Relaxed point defects in CdBe3Se4 (Pna21)

Each is one defect in a periodic cell, named by the atoms that it adds and removes. Nearby atoms may have rearranged, and its site needn't be the most stable one. Unless it was free, the lattice is the bulk crystal's, which may come from another functional.

As in place of one Se atom (AsBe96Cd32Se127, atomic moments summing to 0.5 μB), relaxed in r2SCAN+rVV10:
256
Lattice="13.115 0 12.3651 -13.115 0 12.3651 0 -15.2566 12.3651" pbc="T T T"
Se 0.638 -1.246 2.62
Be -0.564 -3.042 3.128
Se -0.699 -3.17 5.375
Se -3.481 -0.903 5.354
Se 3.072 -0.9 5.354
Be 0.553 -4.802 6.217
Be -2.72 -2.824 6.215
Be 3.831 -2.819 6.217
Cd 0.592 -1.038 6.189
Se 0.207 -8.529 8.441
Se 0.597 -4.792 8.489
Se -2.675 -2.831 8.487
Se 3.875 -2.825 8.489
Se -2.644 -6.386 8.803
Se -5.923 -1.245 8.806
Se 0.632 -1.24 8.818
Se 7.196 -1.242 8.8
Be -0.552 -10.456 9.291
Be -0.483 -6.59 9.315
Be -3.843 -4.589 9.314
Be 2.712 -4.586 9.318
Be -7.122 -3.044 9.312
Be -0.565 -3.032 9.334
Be 5.992 -3.038 9.313
Be -3.762 -1.041 9.318
Be 2.788 -1.036 9.339
Se -0.21 -6.725 11.534
Se 6.352 -6.725 11.535
Se -10.043 -0.902 11.531
Se -3.485 -0.899 11.537
Se 9.632 -0.899 11.529
Se -0.6 -10.462 11.56
Se -3.975 -4.459 11.557
Se 2.579 -4.459 11.563
Se -7.256 -3.17 11.556
Se 5.855 -3.164 11.557
Se -0.687 -3.145 11.596
Se 3.037 -0.901 11.573
Se -3.914 -8.874 11.895
Se 2.641 -8.869 11.895
Be 0.568 -12.216 12.397
Be -2.711 -10.672 12.395
Be 3.842 -10.668 12.399
Be 0.479 -8.669 12.402
Cd -2.689 -6.596 12.372
Cd 3.871 -6.593 12.37
Be -6.003 -4.806 12.393
Be 0.558 -4.809 12.403
Be 7.113 -4.802 12.393
Be -9.282 -2.823 12.393
Be -2.731 -2.823 12.405
Be 3.832 -2.826 12.405
Be 10.392 -2.821 12.39
Cd -5.966 -1.033 12.368
Cd 7.153 -1.033 12.37
Cd 0.536 -0.949 12.414
Se -3.067 -14.357 14.624
Se 0.702 -12.093 14.644
Se -2.574 -10.8 14.641
Se 3.98 -10.8 14.644
Se -6.352 -8.529 14.625
Se 0.207 -8.542 14.623
Se 6.766 -8.532 14.626
Se -5.966 -4.802 14.659
Se 0.605 -4.835 14.659
Se 7.17 -4.804 14.66
Se -2.702 -2.851 14.663
Se -9.239 -2.833 14.661
Se 3.906 -2.849 14.664
Se 10.442 -2.833 14.658
Se -9.206 -6.386 14.99
Se -2.646 -6.393 14.991
Se 3.922 -6.392 14.992
Se -5.927 -1.247 14.988
Se 7.203 -1.247 14.99
As 0.681 -1.334 15.084
Cd -0.587 -14.226 15.461
Be -3.827 -12.433 15.479
Be 2.728 -12.436 15.482
Be -7.109 -10.453 15.481
Be -0.551 -10.46 15.48
Be 6.005 -10.454 15.483
Cd -3.871 -8.672 15.456
Cd 2.689 -8.667 15.457
Be -7.045 -6.591 15.497
Be -0.484 -6.611 15.498
Be 6.083 -6.592 15.499
Be -10.405 -4.588 15.496
Be -3.86 -4.598 15.492
Be 2.717 -4.594 15.493
Be 9.278 -4.591 15.494
Be -0.588 -3.087 15.483
Be 6.01 -3.051 15.494
Be -7.128 -3.044 15.494
Be 2.836 -1.051 15.506
Be -10.316 -1.04 15.497
Be -3.761 -1.044 15.489
Be 9.363 -1.042 15.497
Se -3.875 -12.424 17.746
Se 2.68 -12.426 17.75
Se -7.156 -10.458 17.748
Se -0.6 -10.46 17.747
Se 5.958 -10.459 17.749
Se -6.765 -6.729 17.716
Se -0.204 -6.732 17.717
Se 6.356 -6.729 17.718
Se 12.913 -6.727 17.72
Se -10.536 -4.457 17.744
Se -3.984 -4.463 17.738
Se 2.58 -4.456 17.737
Se 9.142 -4.46 17.74
Se -7.261 -3.171 17.741
Se -0.707 -3.18 17.741
Se 5.864 -3.176 17.739
Se -3.485 -0.906 17.709
Se 3.092 -0.898 17.733
Se -0.633 -14.013 18.082
Se 5.921 -14.013 18.08
Se -10.472 -8.873 18.078
Se -3.913 -8.871 18.078
Se 2.645 -8.872 18.079
Se 9.202 -8.874 18.076
Cd -9.245 -6.594 18.55
Cd -2.685 -6.593 18.549
Cd 3.872 -6.591 18.546
Cd 10.43 -6.597 18.547
Cd -5.964 -1.035 18.544
Cd 0.593 -1.033 18.536
Cd 7.15 -1.037 18.548
Be -2.799 -14.216 18.587
Be 3.759 -14.218 18.594
Be -5.986 -12.211 18.582
Be 0.569 -12.212 18.581
Be 7.127 -12.216 18.579
Be -9.269 -10.67 18.58
Be -2.711 -10.669 18.582
Be 3.847 -10.67 18.583
Be 10.404 -10.672 18.578
Be -6.076 -8.668 18.588
Be 0.483 -8.669 18.588
Be 7.041 -8.669 18.588
Be -6.008 -4.807 18.577
Be 0.557 -4.809 18.574
Be 7.117 -4.808 18.578
Be -2.733 -2.825 18.574
Be 3.841 -2.827 18.579
Se -9.625 -14.354 20.809
Se -3.082 -14.355 20.807
Se 3.483 -14.357 20.819
Se -5.857 -12.08 20.827
Se 0.707 -12.076 20.826
Se 7.262 -12.086 20.824
Se -9.138 -10.798 20.825
Se -2.576 -10.796 20.827
Se 3.983 -10.798 20.827
Se 10.537 -10.796 20.824
Se -6.353 -8.527 20.808
Se 0.209 -8.525 20.807
Se 6.765 -8.529 20.808
Se -5.959 -4.796 20.843
Se 0.604 -4.799 20.84
Se 7.162 -4.798 20.844
Se -2.678 -2.832 20.839
Se 3.882 -2.834 20.844
Se -9.203 -6.382 21.172
Se -2.643 -6.384 21.17
Se 3.916 -6.386 21.169
Se 0.639 -1.247 21.157
Cd -7.142 -14.218 21.639
Cd -0.593 -14.212 21.607
Cd 5.971 -14.22 21.636
Cd -10.425 -8.663 21.639
Cd -3.87 -8.664 21.638
Cd 2.69 -8.665 21.639
Cd 9.246 -8.666 21.639
Be -10.393 -12.434 21.659
Be -3.835 -12.428 21.665
Be 2.729 -12.43 21.67
Be 9.289 -12.436 21.657
Be 6.008 -10.453 21.664
Be -7.114 -10.45 21.666
Be -0.553 -10.445 21.665
Be -7.041 -6.587 21.681
Be -0.481 -6.587 21.68
Be 6.078 -6.589 21.679
Be -3.846 -4.587 21.674
Be 2.714 -4.589 21.676
Be -0.565 -3.042 21.669
Be -3.755 -1.037 21.672
Be 2.799 -1.04 21.675
Se -10.438 -12.425 23.928
Se -3.891 -12.416 23.929
Se 2.678 -12.424 23.935
Se 9.238 -12.429 23.925
Se -7.163 -10.455 23.932
Se 5.958 -10.459 23.93
Se -0.603 -10.442 23.929
Se -0.205 -6.721 23.9
Se 6.353 -6.729 23.898
Se -3.978 -4.456 23.919
Se 2.581 -4.459 23.921
Se -0.698 -3.167 23.916
Se -0.665 -13.962 24.228
Se -7.194 -14.011 24.26
Se 5.922 -14.015 24.256
Se 12.481 -14.012 24.253
Se -3.917 -8.866 24.259
Se 2.644 -8.868 24.26
Cd -2.687 -6.59 24.732
Cd 3.874 -6.592 24.733
Cd 0.591 -1.032 24.731
Be -9.357 -14.217 24.767
Be -2.821 -14.205 24.772
Be 3.763 -14.214 24.784
Be 10.32 -14.217 24.767
Be -5.997 -12.21 24.765
Be 0.568 -12.189 24.766
Be 7.125 -12.216 24.761
Be -2.715 -10.663 24.764
Be 3.846 -10.667 24.764
Be -6.078 -8.665 24.771
Be 0.483 -8.658 24.771
Be 7.039 -8.669 24.77
Be 0.555 -4.801 24.756
Se -9.627 -14.357 26.989
Se -3.078 -14.355 26.986
Se 3.509 -14.352 27
Se -5.857 -12.087 27.01
Se 0.704 -12.083 27.005
Se 7.266 -12.082 27.005
Se -2.576 -10.799 27.007
Se 3.983 -10.797 27.007
Se 0.207 -8.528 26.991
Se 0.601 -4.797 27.024
Se -2.637 -6.388 27.354
Cd -0.539 -14.301 27.703
Cd -7.145 -14.22 27.823
Cd 5.984 -14.216 27.825
Be -3.828 -12.434 27.844
Be 2.731 -12.435 27.843
Be -0.553 -10.456 27.844
Cd -3.866 -8.668 27.819
Cd 2.687 -8.669 27.821
Be -0.477 -6.589 27.865
Se -3.876 -12.427 30.109
Se 2.685 -12.427 30.112
Se -0.6 -10.46 30.109
Se -0.627 -14.02 30.371
Se 5.933 -14.011 30.446
Be -2.785 -14.222 30.927
Be 0.568 -12.225 30.923
Be 3.771 -14.21 30.957
Be 0.482 -8.67 30.951
Se -3.061 -14.356 33.155
Se 0.698 -12.094 33.175
Cd -0.584 -14.227 33.999
